Relaxed structures from a DFT study of an adlayer of CH on Mo(110)

They can include metastable forms and reference structures, such as a clean host or a free molecule. Learned potentials proposed many of the starting structures, and made any amorphous part.

A slab (C8H8Mo64), relaxed in rev-vdW-DF2 with the first 32 atoms held:
80
Lattice="10.9074 0 0 -3.6358 10.2836 0 0 0 22.5" pbc="T T F"
Mo 0 0 6
Mo 2.727 0 6
Mo 5.454 0 6
Mo 8.181 0 6
Mo -0.909 2.571 6
Mo 1.818 2.571 6
Mo 4.545 2.571 6
Mo 7.272 2.571 6
Mo -1.818 5.142 6
Mo 0.909 5.142 6
Mo 3.636 5.142 6
Mo 6.363 5.142 6
Mo -2.727 7.713 6
Mo 0 7.713 6
Mo 2.727 7.713 6
Mo 5.454 7.713 6
Mo 0.909 1.285 8.226
Mo 3.636 1.285 8.226
Mo 6.363 1.285 8.226
Mo 9.089 1.285 8.226
Mo 0 3.856 8.226
Mo 2.727 3.856 8.226
Mo 5.454 3.856 8.226
Mo 8.181 3.856 8.226
Mo -0.909 6.427 8.226
Mo 1.818 6.427 8.226
Mo 4.545 6.427 8.226
Mo 7.272 6.427 8.226
Mo -1.818 8.998 8.226
Mo 0.909 8.998 8.226
Mo 3.636 8.998 8.226
Mo 6.363 8.998 8.226
Mo -1.815 5.155 10.447
Mo 3.639 5.155 10.447
Mo -2.727 7.712 10.414
Mo 2.726 7.712 10.414
Mo 1.815 10.27 10.447
Mo 7.268 10.27 10.447
Mo 2.748 0.024 10.46
Mo 8.202 0.024 10.46
Mo -0.908 2.571 10.455
Mo 1.818 2.571 10.469
Mo 4.546 2.571 10.455
Mo 7.272 2.571 10.469
Mo 0.887 5.118 10.46
Mo 6.341 5.118 10.46
Mo -0.001 7.713 10.505
Mo 5.453 7.713 10.505
Mo 0.845 1.255 12.648
Mo 6.299 1.255 12.648
Mo 2.792 3.887 12.647
Mo 8.246 3.886 12.647
Mo 3.626 1.292 12.703
Mo 9.08 1.292 12.703
Mo 0.013 3.851 12.704
Mo 5.467 3.851 12.704
Mo -1.049 6.432 12.695
Mo 1.749 6.404 12.672
Mo 4.405 6.432 12.695
Mo 7.202 6.404 12.672
Mo -1.75 9.022 12.672
Mo 1.046 8.994 12.695
Mo 3.704 9.022 12.672
Mo 6.5 8.994 12.695
C 1.815 2.574 13.871
C 7.269 2.574 13.871
C -2.727 7.713 13.947
C 2.726 7.713 13.947
C 0.371 5.474 13.97
C 5.825 5.474 13.97
C -0.376 9.953 13.969
C 5.078 9.953 13.969
H 1.817 2.573 14.976
H 7.271 2.574 14.976
H -2.727 7.711 15.048
H 2.727 7.711 15.048
H 0.518 5.342 15.055
H 5.972 5.342 15.055
H -0.519 10.087 15.055
H 4.934 10.087 15.055

A slab (C10H10Mo64), relaxed in rev-vdW-DF2 with the first 32 atoms held:
84
Lattice="10.9074 0 0 -3.6358 10.2836 0 0 0 22.5" pbc="T T F"
Mo 0 0 6
Mo 2.727 0 6
Mo 5.454 0 6
Mo 8.181 0 6
Mo -0.909 2.571 6
Mo 1.818 2.571 6
Mo 4.545 2.571 6
Mo 7.272 2.571 6
Mo -1.818 5.142 6
Mo 0.909 5.142 6
Mo 3.636 5.142 6
Mo 6.363 5.142 6
Mo -2.727 7.713 6
Mo 0 7.713 6
Mo 2.727 7.713 6
Mo 5.454 7.713 6
Mo 0.909 1.285 8.226
Mo 3.636 1.285 8.226
Mo 6.363 1.285 8.226
Mo 9.089 1.285 8.226
Mo 0 3.856 8.226
Mo 2.727 3.856 8.226
Mo 5.454 3.856 8.226
Mo 8.181 3.856 8.226
Mo -0.909 6.427 8.226
Mo 1.818 6.427 8.226
Mo 4.545 6.427 8.226
Mo 7.272 6.427 8.226
Mo -1.818 8.998 8.226
Mo 0.909 8.998 8.226
Mo 3.636 8.998 8.226
Mo 6.363 8.998 8.226
Mo 1.822 2.551 10.435
Mo 7.254 2.583 10.407
Mo 3.654 5.129 10.406
Mo -1.821 5.161 10.436
Mo 5.473 7.715 10.435
Mo 1.799 10.281 10.436
Mo 2.744 0.024 10.451
Mo -0.905 2.565 10.488
Mo 4.56 2.592 10.455
Mo 0.905 5.148 10.488
Mo 6.348 5.121 10.455
Mo -0.021 7.728 10.479
Mo 2.72 7.714 10.488
Mo 8.164 7.689 10.451
Mo -3.615 10.269 10.477
Mo 4.552 10.282 10.488
Mo 0.908 1.27 12.735
Mo 3.67 1.335 12.694
Mo 6.334 1.288 12.665
Mo 9.013 1.34 12.653
Mo 2.742 3.831 12.664
Mo 0.002 3.857 12.699
Mo 5.456 3.855 12.697
Mo 8.169 3.882 12.665
Mo -0.906 6.442 12.737
Mo 1.896 6.372 12.652
Mo 4.574 6.422 12.664
Mo 7.238 6.378 12.694
Mo -1.818 8.998 12.708
Mo 0.895 8.991 12.737
Mo 3.636 8.996 12.699
Mo 6.377 9.004 12.735
C 2.743 0.013 13.941
C 8.171 7.695 13.941
C 10.293 0.434 13.964
C 7.069 2.714 13.982
C 1.412 2.924 14.006
C -1.404 4.783 14.007
C 3.845 4.994 13.983
C 0.615 7.278 13.964
C 4.984 7.979 14.006
C 2.295 10.013 14.007
H 2.834 0.147 15.032
H 8.076 7.563 15.032
H 10.422 0.344 15.056
H 7.139 2.664 15.079
H 1.515 2.791 15.094
H -1.509 4.914 15.095
H 3.776 5.044 15.08
H 0.484 7.371 15.055
H 5.143 7.926 15.094
H 2.138 10.069 15.095

A slab (C10H10Mo64), relaxed in rev-vdW-DF2 with the first 32 atoms held:
84
Lattice="10.9074 0 0 -3.6358 10.2836 0 0 0 22.5" pbc="T T F"
Mo 0 0 6
Mo 2.727 0 6
Mo 5.454 0 6
Mo 8.181 0 6
Mo -0.909 2.571 6
Mo 1.818 2.571 6
Mo 4.545 2.571 6
Mo 7.272 2.571 6
Mo -1.818 5.142 6
Mo 0.909 5.142 6
Mo 3.636 5.142 6
Mo 6.363 5.142 6
Mo -2.727 7.713 6
Mo 0 7.713 6
Mo 2.727 7.713 6
Mo 5.454 7.713 6
Mo 0.909 1.285 8.226
Mo 3.636 1.285 8.226
Mo 6.363 1.285 8.226
Mo 9.089 1.285 8.226
Mo 0 3.856 8.226
Mo 2.727 3.856 8.226
Mo 5.454 3.856 8.226
Mo 8.181 3.856 8.226
Mo -0.909 6.427 8.226
Mo 1.818 6.427 8.226
Mo 4.545 6.427 8.226
Mo 7.272 6.427 8.226
Mo -1.818 8.998 8.226
Mo 0.909 8.998 8.226
Mo 3.636 8.998 8.226
Mo 6.363 8.998 8.226
Mo 1.822 2.552 10.435
Mo 7.254 2.584 10.407
Mo 3.654 5.129 10.406
Mo -1.822 5.161 10.436
Mo 5.473 7.716 10.435
Mo 1.798 10.281 10.436
Mo 2.744 0.024 10.451
Mo -0.905 2.565 10.488
Mo 4.56 2.592 10.455
Mo 0.905 5.148 10.488
Mo 6.348 5.121 10.455
Mo -0.021 7.728 10.479
Mo 2.72 7.715 10.488
Mo 8.164 7.689 10.451
Mo -3.615 10.269 10.477
Mo 4.552 10.282 10.488
Mo 0.907 1.27 12.737
Mo 3.669 1.335 12.695
Mo 6.333 1.289 12.665
Mo 9.012 1.34 12.652
Mo 2.74 3.831 12.664
Mo 0.001 3.856 12.699
Mo 5.453 3.857 12.697
Mo 8.167 3.882 12.666
Mo -0.908 6.443 12.736
Mo 1.896 6.372 12.652
Mo 4.573 6.423 12.665
Mo 7.236 6.379 12.695
Mo -1.818 8.999 12.709
Mo 0.895 8.992 12.737
Mo 3.637 8.997 12.699
Mo 6.377 9.006 12.736
C 2.742 0.013 13.942
C 8.173 7.694 13.941
C 10.293 0.436 13.965
C 7.065 2.716 13.982
C 1.411 2.925 14.006
C -1.403 4.782 14.006
C 3.838 4.999 13.982
C 0.615 7.279 13.964
C 4.987 7.978 14.006
C 2.299 10.011 14.007
H 2.835 0.147 15.033
H 8.079 7.561 15.032
H 10.424 0.343 15.056
H 7.136 2.665 15.079
H 1.513 2.796 15.095
H -1.509 4.913 15.094
H 3.768 5.047 15.079
H 0.483 7.372 15.055
H 5.145 7.924 15.094
H 2.142 10.067 15.095

A slab (C10H10Mo64), relaxed in rev-vdW-DF2 with the first 32 atoms held:
84
Lattice="10.9074 0 0 -3.6358 10.2836 0 0 0 22.5" pbc="T T F"
Mo 0 0 6
Mo 2.727 0 6
Mo 5.454 0 6
Mo 8.181 0 6
Mo -0.909 2.571 6
Mo 1.818 2.571 6
Mo 4.545 2.571 6
Mo 7.272 2.571 6
Mo -1.818 5.142 6
Mo 0.909 5.142 6
Mo 3.636 5.142 6
Mo 6.363 5.142 6
Mo -2.727 7.713 6
Mo 0 7.713 6
Mo 2.727 7.713 6
Mo 5.454 7.713 6
Mo 0.909 1.285 8.226
Mo 3.636 1.285 8.226
Mo 6.363 1.285 8.226
Mo 9.089 1.285 8.226
Mo 0 3.856 8.226
Mo 2.727 3.856 8.226
Mo 5.454 3.856 8.226
Mo 8.181 3.856 8.226
Mo -0.909 6.427 8.226
Mo 1.818 6.427 8.226
Mo 4.545 6.427 8.226
Mo 7.272 6.427 8.226
Mo -1.818 8.998 8.226
Mo 0.909 8.998 8.226
Mo 3.636 8.998 8.226
Mo 6.363 8.998 8.226
Mo 2.725 0 10.396
Mo 5.415 0.022 10.432
Mo 4.546 2.602 10.438
Mo 3.665 5.132 10.428
Mo 6.366 5.139 10.441
Mo 9.071 5.151 10.43
Mo 5.491 7.72 10.438
Mo -0.906 2.562 10.492
Mo 1.821 2.555 10.464
Mo 7.237 2.557 10.45
Mo 0.92 5.137 10.517
Mo 0.016 7.725 10.47
Mo 2.738 7.716 10.49
Mo 8.174 7.677 10.457
Mo -3.613 10.268 10.476
Mo 4.539 10.275 10.481
Mo 3.589 9.067 12.611
Mo 3.652 1.248 12.65
Mo 0.919 1.26 12.727
Mo 6.31 1.329 12.686
Mo 9.044 1.264 12.722
Mo 2.705 3.775 12.738
Mo 8.133 3.821 12.663
Mo -0.083 3.894 12.678
Mo 5.411 3.934 12.704
Mo 1.925 6.379 12.702
Mo 7.334 6.359 12.71
Mo -0.868 6.464 12.741
Mo 4.621 6.492 12.653
Mo -1.788 8.986 12.657
Mo 0.893 8.987 12.681
Mo 6.406 8.989 12.75
C 4.596 2.484 13.945
C 3.579 5.259 13.923
C 4.879 8.116 13.942
C 10.338 0.416 14.02
C 7.693 2.19 14.012
C 1.203 3.021 13.985
C -1.743 5.021 13.955
C 0.65 7.32 13.986
C 8.095 7.821 13.958
C -0.861 10.244 13.972
H 4.624 2.608 15.04
H 3.595 5.211 15.024
H 4.899 8.085 15.044
H 10.583 0.321 15.09
H 7.523 2.355 15.088
H 1.342 2.841 15.065
H -1.738 5.071 15.056
H 0.418 7.482 15.053
H 8.122 7.718 15.056
H -0.871 10.225 15.072

A slab (C12H12Mo64), relaxed in rev-vdW-DF2 with the first 32 atoms held:
88
Lattice="10.9074 0 0 -3.6358 10.2836 0 0 0 22.5" pbc="T T F"
Mo 0 0 6
Mo 2.727 0 6
Mo 5.454 0 6
Mo 8.181 0 6
Mo -0.909 2.571 6
Mo 1.818 2.571 6
Mo 4.545 2.571 6
Mo 7.272 2.571 6
Mo -1.818 5.142 6
Mo 0.909 5.142 6
Mo 3.636 5.142 6
Mo 6.363 5.142 6
Mo -2.727 7.713 6
Mo 0 7.713 6
Mo 2.727 7.713 6
Mo 5.454 7.713 6
Mo 0.909 1.285 8.226
Mo 3.636 1.285 8.226
Mo 6.363 1.285 8.226
Mo 9.089 1.285 8.226
Mo 0 3.856 8.226
Mo 2.727 3.856 8.226
Mo 5.454 3.856 8.226
Mo 8.181 3.856 8.226
Mo -0.909 6.427 8.226
Mo 1.818 6.427 8.226
Mo 4.545 6.427 8.226
Mo 7.272 6.427 8.226
Mo -1.818 8.998 8.226
Mo 0.909 8.998 8.226
Mo 3.636 8.998 8.226
Mo 6.363 8.998 8.226
Mo 2.727 0 10.409
Mo 4.545 2.571 10.408
Mo 6.362 5.142 10.408
Mo -2.727 7.713 10.408
Mo 5.434 0.014 10.459
Mo 8.181 0 10.475
Mo -0.909 2.571 10.475
Mo 1.837 2.557 10.46
Mo 7.252 2.585 10.459
Mo 0.909 5.142 10.475
Mo 3.655 5.128 10.459
Mo 9.07 5.155 10.459
Mo -0.02 7.726 10.459
Mo 2.727 7.713 10.475
Mo 5.473 7.699 10.459
Mo -3.616 10.27 10.459
Mo 0.942 1.262 12.715
Mo 3.636 1.286 12.66
Mo 6.33 1.309 12.713
Mo 9.089 1.285 12.712
Mo 2.759 3.833 12.715
Mo -0.001 3.857 12.712
Mo 5.454 3.857 12.66
Mo 8.147 3.879 12.714
Mo 1.817 6.428 12.712
Mo 4.578 6.404 12.714
Mo 7.272 6.427 12.66
Mo -0.942 6.45 12.713
Mo -1.818 8.998 12.661
Mo 0.876 9.022 12.713
Mo 3.635 8.999 12.712
Mo 6.395 8.975 12.715
C 2.727 0 13.968
C 10.353 0.392 14
C 7.827 2.177 14
C 4.545 2.572 13.968
C 1.262 2.964 14
C -1.264 4.75 13.999
C 6.363 5.141 13.969
C 3.082 5.536 14
C 0.554 7.32 13.999
C -2.727 7.712 13.968
C 4.899 8.105 13.999
C 2.372 9.892 13.999
H 2.729 -0.001 15.07
H 10.588 0.226 15.062
H 7.589 2.345 15.061
H 4.546 2.57 15.07
H 1.498 2.798 15.062
H -1.502 4.918 15.061
H 6.364 5.14 15.07
H 3.318 5.369 15.062
H 0.316 7.488 15.061
H -2.726 7.711 15.07
H 5.135 7.938 15.061
H 2.135 10.06 15.061

A slab (C12H12Mo64), relaxed in rev-vdW-DF2 with the first 32 atoms held:
88
Lattice="10.9074 0 0 -3.6358 10.2836 0 0 0 22.5" pbc="T T F"
Mo 0 0 6
Mo 2.727 0 6
Mo 5.454 0 6
Mo 8.181 0 6
Mo -0.909 2.571 6
Mo 1.818 2.571 6
Mo 4.545 2.571 6
Mo 7.272 2.571 6
Mo -1.818 5.142 6
Mo 0.909 5.142 6
Mo 3.636 5.142 6
Mo 6.363 5.142 6
Mo -2.727 7.713 6
Mo 0 7.713 6
Mo 2.727 7.713 6
Mo 5.454 7.713 6
Mo 0.909 1.285 8.226
Mo 3.636 1.285 8.226
Mo 6.363 1.285 8.226
Mo 9.089 1.285 8.226
Mo 0 3.856 8.226
Mo 2.727 3.856 8.226
Mo 5.454 3.856 8.226
Mo 8.181 3.856 8.226
Mo -0.909 6.427 8.226
Mo 1.818 6.427 8.226
Mo 4.545 6.427 8.226
Mo 7.272 6.427 8.226
Mo -1.818 8.998 8.226
Mo 0.909 8.998 8.226
Mo 3.636 8.998 8.226
Mo 6.363 8.998 8.226
Mo 2.727 0 10.409
Mo 4.545 2.571 10.408
Mo 6.363 5.142 10.408
Mo -2.727 7.713 10.409
Mo 5.434 0.013 10.459
Mo 8.181 0 10.475
Mo -0.909 2.571 10.476
Mo 1.838 2.557 10.459
Mo 7.253 2.584 10.459
Mo 0.909 5.141 10.475
Mo 3.655 5.128 10.46
Mo 9.07 5.155 10.458
Mo -0.019 7.726 10.459
Mo 2.728 7.713 10.475
Mo 5.473 7.699 10.459
Mo -3.616 10.27 10.459
Mo 0.943 1.263 12.714
Mo 3.637 1.285 12.659
Mo 6.331 1.309 12.713
Mo 9.091 1.285 12.714
Mo 2.76 3.834 12.715
Mo -0.001 3.857 12.712
Mo 5.455 3.856 12.66
Mo 8.148 3.879 12.713
Mo -0.942 6.45 12.713
Mo 1.816 6.429 12.711
Mo 4.577 6.404 12.715
Mo 7.272 6.426 12.659
Mo -1.817 8.998 12.662
Mo 0.877 9.023 12.714
Mo 3.635 8.999 12.712
Mo 6.396 8.974 12.714
C 2.729 0.002 13.969
C 10.354 0.391 14
C 7.828 2.178 14
C 4.547 2.57 13.967
C 1.264 2.963 13.999
C -1.262 4.749 14
C 6.364 5.141 13.969
C 3.083 5.533 13.997
C 0.557 7.319 14.001
C -2.727 7.71 13.968
C 4.9 8.106 13.999
C 2.374 9.891 14
H 2.73 0.002 15.071
H 10.593 0.223 15.061
H 7.59 2.346 15.062
H 4.547 2.567 15.069
H 1.499 2.797 15.061
H -1.502 4.915 15.062
H 6.366 5.141 15.07
H 3.315 5.369 15.061
H 0.32 7.487 15.063
H 8.181 7.709 15.069
H 5.135 7.938 15.061
H 2.137 10.061 15.062

A slab (C13H13Mo64), relaxed in rev-vdW-DF2 with the first 32 atoms held:
90
Lattice="10.9074 0 0 -3.6358 10.2836 0 0 0 22.5" pbc="T T F"
Mo 0 0 6
Mo 2.727 0 6
Mo 5.454 0 6
Mo 8.181 0 6
Mo -0.909 2.571 6
Mo 1.818 2.571 6
Mo 4.545 2.571 6
Mo 7.272 2.571 6
Mo -1.818 5.142 6
Mo 0.909 5.142 6
Mo 3.636 5.142 6
Mo 6.363 5.142 6
Mo -2.727 7.713 6
Mo 0 7.713 6
Mo 2.727 7.713 6
Mo 5.454 7.713 6
Mo 0.909 1.285 8.226
Mo 3.636 1.285 8.226
Mo 6.363 1.285 8.226
Mo 9.089 1.285 8.226
Mo 0 3.856 8.226
Mo 2.727 3.856 8.226
Mo 5.454 3.856 8.226
Mo 8.181 3.856 8.226
Mo -0.909 6.427 8.226
Mo 1.818 6.427 8.226
Mo 4.545 6.427 8.226
Mo 7.272 6.427 8.226
Mo -1.818 8.998 8.226
Mo 0.909 8.998 8.226
Mo 3.636 8.998 8.226
Mo 6.363 8.998 8.226
Mo 2.723 0.001 10.409
Mo 4.528 2.583 10.404
Mo 6.36 5.145 10.409
Mo 9.082 5.138 10.443
Mo -2.71 7.701 10.385
Mo 0.001 7.721 10.443
Mo 5.436 0.018 10.465
Mo 1.822 2.56 10.461
Mo 7.249 2.582 10.465
Mo 9.986 2.555 10.49
Mo 0.912 5.139 10.488
Mo 3.647 5.142 10.461
Mo 2.737 7.73 10.49
Mo 5.47 7.699 10.466
Mo -3.618 10.273 10.466
Mo 4.549 10.28 10.491
Mo 7.329 6.369 12.632
Mo -1.744 8.964 12.632
Mo 3.572 1.308 12.654
Mo 6.234 1.377 12.701
Mo -0.018 3.813 12.714
Mo 8.133 3.833 12.723
Mo 2.736 3.851 12.72
Mo 5.413 3.909 12.654
Mo -0.906 6.424 12.703
Mo 1.851 6.459 12.714
Mo 6.568 8.853 12.719
Mo 0.915 9.052 12.724
Mo 0.867 1.182 12.752
Mo 9 1.195 12.754
Mo 4.627 6.502 12.752
Mo 3.692 9.112 12.754
C -2.691 7.687 13.945
C 2.688 0.004 13.966
C 7.757 2.208 13.995
C 4.52 2.59 13.952
C 1.248 2.906 13.994
C -1.284 4.741 13.988
C 6.345 5.178 13.967
C 3.128 5.569 13.994
C 0.554 7.344 13.988
C 2.322 9.947 13.995
C 10.268 0.205 14.135
C 5.048 8.248 14.136
C 5.227 9.8 14.312
H 1.529 2.747 15.047
H -1.521 4.92 15.047
H 3.371 5.358 15.047
H 0.307 7.508 15.047
H -2.698 7.692 15.046
H 2.708 0 15.068
H 10.746 0.34 15.116
H 7.526 2.308 15.068
H 4.529 2.583 15.055
H 6.355 5.161 15.069
H 5.083 7.751 15.116
H 2.153 10.133 15.068
H 4.856 10.064 15.312

A slab (C13H13Mo64), relaxed in rev-vdW-DF2 with the first 32 atoms held:
90
Lattice="10.9074 0 0 -3.6358 10.2836 0 0 0 22.5" pbc="T T F"
Mo 0 0 6
Mo 2.727 0 6
Mo 5.454 0 6
Mo 8.181 0 6
Mo -0.909 2.571 6
Mo 1.818 2.571 6
Mo 4.545 2.571 6
Mo 7.272 2.571 6
Mo -1.818 5.142 6
Mo 0.909 5.142 6
Mo 3.636 5.142 6
Mo 6.363 5.142 6
Mo -2.727 7.713 6
Mo 0 7.713 6
Mo 2.727 7.713 6
Mo 5.454 7.713 6
Mo 0.909 1.285 8.226
Mo 3.636 1.285 8.226
Mo 6.363 1.285 8.226
Mo 9.089 1.285 8.226
Mo 0 3.856 8.226
Mo 2.727 3.856 8.226
Mo 5.454 3.856 8.226
Mo 8.181 3.856 8.226
Mo -0.909 6.427 8.226
Mo 1.818 6.427 8.226
Mo 4.545 6.427 8.226
Mo 7.272 6.427 8.226
Mo -1.818 8.998 8.226
Mo 0.909 8.998 8.226
Mo 3.636 8.998 8.226
Mo 6.363 8.998 8.226
Mo 4.563 2.591 10.436
Mo 3.676 5.162 10.45
Mo 2.719 7.721 10.443
Mo 5.448 7.692 10.394
Mo 1.764 10.281 10.441
Mo 2.653 0.036 10.469
Mo -0.878 2.523 10.494
Mo 1.837 2.585 10.452
Mo 7.295 2.553 10.452
Mo -1.761 5.115 10.465
Mo 0.973 5.142 10.459
Mo 6.408 5.11 10.459
Mo -0.029 7.734 10.471
Mo 8.175 7.705 10.47
Mo 4.519 10.277 10.45
Mo 7.263 10.28 10.488
Mo 3.549 1.554 12.599
Mo 6.207 8.92 12.647
Mo 6.171 1.094 12.684
Mo 8.839 1.202 12.693
Mo 5.695 3.764 12.666
Mo 0.383 3.909 12.732
Mo 8.522 3.855 12.714
Mo 3.013 4.164 12.745
Mo -0.832 6.347 12.684
Mo 7.26 6.309 12.71
Mo 4.638 6.461 12.711
Mo 1.853 6.675 12.74
Mo 3.542 8.937 12.711
Mo 0.614 9.162 12.66
Mo -2.085 8.699 12.83
Mo 0.801 1.117 12.867
C -0.83 2.53 13.681
C 1.967 2.667 13.71
C -0.956 10.263 13.683
C 7.22 2.535 13.774
C 5.922 5.311 13.979
C 0.571 5.526 13.988
C 4.896 8.145 14.05
C 3.243 5.707 14.054
C 7.187 9.953 14.053
C 8.654 5.602 14.189
C 1.975 8.384 14.196
C 2.137 9.804 14.188
C -2.184 7.021 14.284
H 2.661 0.162 14.778
H -0.826 2.455 14.79
H 1.999 2.549 14.817
H 7.298 2.541 14.88
H 8.674 4.995 15.107
H 6.053 5.212 15.069
H 0.704 5.42 15.077
H 4.95 8.098 15.148
H 7.113 10.041 15.149
H 5.739 0.038 15.16
H 3.264 5.668 15.155
H 1.947 7.885 15.175
H -2.213 7.481 15.284

A slab (C13H13Mo64), relaxed in rev-vdW-DF2 with the first 32 atoms held:
90
Lattice="10.9074 0 0 -3.6358 10.2836 0 0 0 22.5" pbc="T T F"
Mo 0 0 6
Mo 2.727 0 6
Mo 5.454 0 6
Mo 8.181 0 6
Mo -0.909 2.571 6
Mo 1.818 2.571 6
Mo 4.545 2.571 6
Mo 7.272 2.571 6
Mo -1.818 5.142 6
Mo 0.909 5.142 6
Mo 3.636 5.142 6
Mo 6.363 5.142 6
Mo -2.727 7.713 6
Mo 0 7.713 6
Mo 2.727 7.713 6
Mo 5.454 7.713 6
Mo 0.909 1.285 8.226
Mo 3.636 1.285 8.226
Mo 6.363 1.285 8.226
Mo 9.089 1.285 8.226
Mo 0 3.856 8.226
Mo 2.727 3.856 8.226
Mo 5.454 3.856 8.226
Mo 8.181 3.856 8.226
Mo -0.909 6.427 8.226
Mo 1.818 6.427 8.226
Mo 4.545 6.427 8.226
Mo 7.272 6.427 8.226
Mo -1.818 8.998 8.226
Mo 0.909 8.998 8.226
Mo 3.636 8.998 8.226
Mo 6.363 8.998 8.226
Mo 5.401 0.01 10.426
Mo 8.132 0.004 10.436
Mo 6.423 5.15 10.446
Mo -0.007 7.707 10.427
Mo 2.731 7.709 10.397
Mo 5.456 7.727 10.43
Mo 2.654 0.013 10.504
Mo -0.901 2.576 10.478
Mo 1.833 2.563 10.478
Mo 4.544 2.577 10.464
Mo 7.285 2.57 10.457
Mo -1.759 5.146 10.455
Mo 0.983 5.122 10.477
Mo 3.701 5.143 10.485
Mo -2.727 7.724 10.453
Mo 7.221 10.275 10.501
Mo 6.013 1.254 12.641
Mo 0.864 8.974 12.607
Mo 8.706 1.211 12.707
Mo 5.841 3.936 12.686
Mo 8.581 3.978 12.719
Mo -0.814 6.391 12.673
Mo 1.885 6.494 12.708
Mo 4.596 6.451 12.687
Mo 7.289 6.48 12.705
Mo 3.519 8.964 12.66
Mo 6.213 8.994 12.713
Mo 3.266 1.117 12.841
Mo 0.524 1.182 12.784
Mo 0.401 3.936 12.756
Mo 3.134 3.906 12.793
Mo -1.91 8.844 12.801
C 1.826 2.546 13.679
C 4.574 2.54 13.668
C 7.278 2.597 13.677
C 9.991 2.58 13.676
C 0.561 5.609 14.004
C 3.252 5.565 13.979
C 5.95 5.576 13.989
C 2.163 8.249 14.04
C -0.419 9.737 14.032
C -3.316 9.817 14.002
C 4.727 9.894 14.021
C 8.666 5.705 14.18
C -2.145 7.113 14.27
H 1.848 2.528 14.795
H 4.572 2.532 14.783
H -0.879 2.596 14.79
H 7.223 2.554 14.786
H 8.659 5.091 15.095
H 0.577 5.404 15.088
H 3.351 5.351 15.058
H 6.021 5.38 15.072
H 2.212 8.145 15.133
H -0.453 9.839 15.131
H -3.477 10.043 15.072
H 4.684 10.026 15.115
H -2.14 7.591 15.257

A slab (C13H13Mo64), relaxed in rev-vdW-DF2 with the first 32 atoms held:
90
Lattice="10.9074 0 0 -3.6358 10.2836 0 0 0 22.5" pbc="T T F"
Mo 0 0 6
Mo 2.727 0 6
Mo 5.454 0 6
Mo 8.181 0 6
Mo -0.909 2.571 6
Mo 1.818 2.571 6
Mo 4.545 2.571 6
Mo 7.272 2.571 6
Mo -1.818 5.142 6
Mo 0.909 5.142 6
Mo 3.636 5.142 6
Mo 6.363 5.142 6
Mo -2.727 7.713 6
Mo 0 7.713 6
Mo 2.727 7.713 6
Mo 5.454 7.713 6
Mo 0.909 1.285 8.226
Mo 3.636 1.285 8.226
Mo 6.363 1.285 8.226
Mo 9.089 1.285 8.226
Mo 0 3.856 8.226
Mo 2.727 3.856 8.226
Mo 5.454 3.856 8.226
Mo 8.181 3.856 8.226
Mo -0.909 6.427 8.226
Mo 1.818 6.427 8.226
Mo 4.545 6.427 8.226
Mo 7.272 6.427 8.226
Mo -1.818 8.998 8.226
Mo 0.909 8.998 8.226
Mo 3.636 8.998 8.226
Mo 6.363 8.998 8.226
Mo 2.696 0.012 10.393
Mo 1.814 2.573 10.386
Mo 3.63 5.146 10.402
Mo 5.461 7.714 10.408
Mo 7.27 10.278 10.379
Mo 8.187 0.001 10.482
Mo -0.893 2.56 10.458
Mo 4.53 2.55 10.46
Mo 7.267 2.565 10.523
Mo 6.358 5.141 10.472
Mo 0.92 5.156 10.458
Mo -2.708 7.7 10.483
Mo 0.019 7.716 10.478
Mo 2.749 7.713 10.452
Mo 1.805 10.274 10.47
Mo 9.089 5.131 10.555
Mo 0.958 1.224 12.599
Mo 2.734 3.855 12.645
Mo 4.559 6.466 12.626
Mo -1.867 8.998 12.648
Mo 6.402 8.951 12.628
Mo 0.847 9.053 12.595
Mo 3.605 1.332 12.667
Mo 6.358 1.333 12.732
Mo 0.071 3.78 12.72
Mo 5.377 3.941 12.712
Mo 1.859 6.435 12.741
Mo 3.699 9.013 12.737
Mo 9.203 1.199 12.779
Mo 8.153 3.735 12.836
Mo -0.901 6.42 12.768
Mo 7.245 6.422 12.854
C 0 0.005 13.945
C 1.832 2.514 13.929
C 3.608 5.204 13.935
C 2.122 8.181 13.925
C 4.931 2.208 13.97
C 6.779 4.689 14.045
C 0.45 5.448 13.978
C 5.419 7.745 13.976
C 9.657 2.975 14.055
C 7.739 0.378 14.247
C 7.573 1.77 14.341
C -2.079 7.627 14.313
C -2.126 6.268 14.484
H 1.845 2.538 15.03
H 4.784 2.451 15.034
H 3.615 5.183 15.037
H 2.235 8.104 15.02
H -3.612 10.253 15.046
H 9.83 2.762 15.121
H 6.598 4.774 15.13
H 0.605 5.266 15.053
H 5.389 7.777 15.078
H -2.12 8.327 15.166
H 4.185 10.07 15.172
H 7.558 2.312 15.288
H 8.788 5.685 15.405
